Relaxed crystal structures

CaBi2O4 (R-3m), relaxed in r2SCAN+U:
{"group": "R-3m", "cell": {"a": 3.922, "c": 29.541}, "sites": [["Ca", "3a", 0, 0, 0], ["Bi", "6c", 0, 0, 0.2323], ["O", "6c", 0, 0, 0.3002], ["O", "6c", 0, 0, 0.0977]]}

SrBi2O4 (R-3m), relaxed in r2SCAN+U:
{"group": "R-3m", "cell": {"a": 3.976, "c": 30.133}, "sites": [["Sr", "3a", 0, 0, 0], ["Bi", "6c", 0, 0, 0.2295], ["O", "6c", 0, 0, 0.2962], ["O", "6c", 0, 0, 0.1024]]}

SrBi2O4 (C2/m), relaxed in r2SCAN+U:
{"group": "C2/m", "cell": {"a": 7.069, "b": 12.219, "c": 10.074, "beta": 103.54}, "sites": [["Sr", "2a", 0, 0, 0], ["Sr", "4g", 0, 0.3349, 0], ["Bi", "4i", 0.2391, 0, 0.6858], ["Bi", "8j", 0.2223, 0.3386, 0.6849], ["O", "4i", 0.1627, 0, 0.3109], ["O", "4i", 0.2859, 0, 0.8909], ["O", "8j", 0.074, 0.363, 0.3094], ["O", "8j", 0.1976, 0.1724, 0.1108]]}

Pb2HfO4 (R-3m), relaxed in r2SCAN+U:
{"group": "R-3m", "cell": {"a": 3.765, "c": 28.845}, "sites": [["Hf", "3a", 0, 0, 0], ["Pb", "6c", 0, 0, 0.2326], ["O", "6c", 0, 0, 0.3109], ["O", "6c", 0, 0, 0.0749]]}

Pb2ThO4 (R-3m), relaxed in r2SCAN:
{"group": "R-3m", "cell": {"a": 3.993, "c": 29.177}, "sites": [["Th", "3a", 0, 0, 0], ["Pb", "6c", 0, 0, 0.2294], ["O", "6c", 0, 0, 0.3069], ["O", "6c", 0, 0, 0.0832]]}

CaBi2O4 (C2/m), relaxed in r2SCAN+U:
{"group": "C2/m", "cell": {"a": 19.421, "b": 4.25, "c": 5.975, "beta": 95.52}, "sites": [["Ca", "4i", 0.2378, 0, 0.2559], ["Bi", "4i", 0.1052, 0, 0.8174], ["Bi", "4i", 0.4167, 0, 0.7149], ["O", "4i", 0.1025, 0, 0.181], ["O", "4i", 0.209, 0, 0.8639], ["O", "4i", 0.3171, 0, 0.5721], ["O", "4i", 0.407, 0, 0.0695]]}

BaBi2O4 (C2/m), relaxed in r2SCAN+U:
{"group": "C2/m", "cell": {"a": 7.365, "b": 12.747, "c": 10.182, "beta": 103.98}, "sites": [["Ba", "2a", 0, 0, 0], ["Ba", "4g", 0, 0.3344, 0], ["Bi", "4i", 0.2492, 0, 0.6762], ["Bi", "8j", 0.2134, 0.3452, 0.6765], ["O", "4i", 0.1819, 0, 0.3213], ["O", "4i", 0.2851, 0, 0.8789], ["O", "8j", 0.0698, 0.3707, 0.3209], ["O", "8j", 0.2032, 0.1705, 0.1209]]}

PbLa2O4 (R-3m), relaxed in r2SCAN:
{"group": "R-3m", "cell": {"a": 3.883, "c": 27.26}, "sites": [["Pb", "3a", 0, 0, 0], ["La", "6c", 0, 0, 0.2246], ["O", "6c", 0, 0, 0.3873], ["O", "6c", 0, 0, 0.1341]]}

SrBi2O4 (C2/m), relaxed in r2SCAN+U:
{"group": "C2/m", "cell": {"a": 19.695, "b": 4.335, "c": 6.269, "beta": 96.26}, "sites": [["Sr", "4i", 0.2397, 0, 0.2549], ["Bi", "4i", 0.0978, 0, 0.8327], ["Bi", "4i", 0.4174, 0, 0.7239], ["O", "4i", 0.0957, 0, 0.1759], ["O", "4i", 0.2005, 0, 0.8595], ["O", "4i", 0.3183, 0, 0.5957], ["O", "4i", 0.408, 0, 0.0615]]}

SrBi2O4 (C2/c), relaxed in r2SCAN+U:
{"group": "C2/c", "cell": {"a": 17.216, "b": 11.988, "c": 12.865, "beta": 125.51}, "sites": [["Sr", "8f", 0.0486, 0.0998, 0.4211], ["Sr", "8f", 0.2097, 0.2224, 0.3304], ["Bi", "8f", 0.063, 0.4035, 0.4536], ["Bi", "8f", 0.075, 0.2538, 0.9757], ["Bi", "8f", 0.155, 0.0922, 0.7728], ["Bi", "8f", 0.1924, 0.4561, 0.7868], ["O", "8f", -0.0037, 0.1065, 0.9126], ["O", "8f", 0.0727, 0.3474, 0.6186], ["O", "8f", 0.0588, 0.2813, 0.122], ["O", "8f", 0.1066, 0.0599, 0.2858], ["O", "8f", 0.1405, 0.2811, 0.4452], ["O", "8f", 0.195, 0.0846, 0.6447], ["O", "8f", 0.2006, 0.481, 0.6298], ["O", "8f", 0.213, 0.1761, 0.1376]]}

BaBi2O4 (C2/c), relaxed in r2SCAN+U:
{"group": "C2/c", "cell": {"a": 17.999, "b": 12.47, "c": 13.663, "beta": 126.71}, "sites": [["Ba", "8f", 0.0521, 0.0952, 0.4231], ["Ba", "8f", 0.2049, 0.2333, 0.3244], ["Bi", "8f", 0.0681, 0.3993, 0.4701], ["Bi", "8f", 0.0618, 0.2494, 0.9663], ["Bi", "8f", 0.1621, 0.0844, 0.7734], ["Bi", "8f", 0.2, 0.443, 0.7902], ["O", "8f", -0.0141, 0.1082, 0.903], ["O", "8f", 0.0832, 0.3367, 0.6271], ["O", "8f", 0.0493, 0.2802, 0.1056], ["O", "8f", 0.1098, 0.0569, 0.2857], ["O", "8f", 0.1388, 0.2873, 0.4473], ["O", "8f", 0.1975, 0.0738, 0.6505], ["O", "8f", 0.2041, 0.4688, 0.6396], ["O", "8f", 0.1994, 0.1749, 0.1251]]}
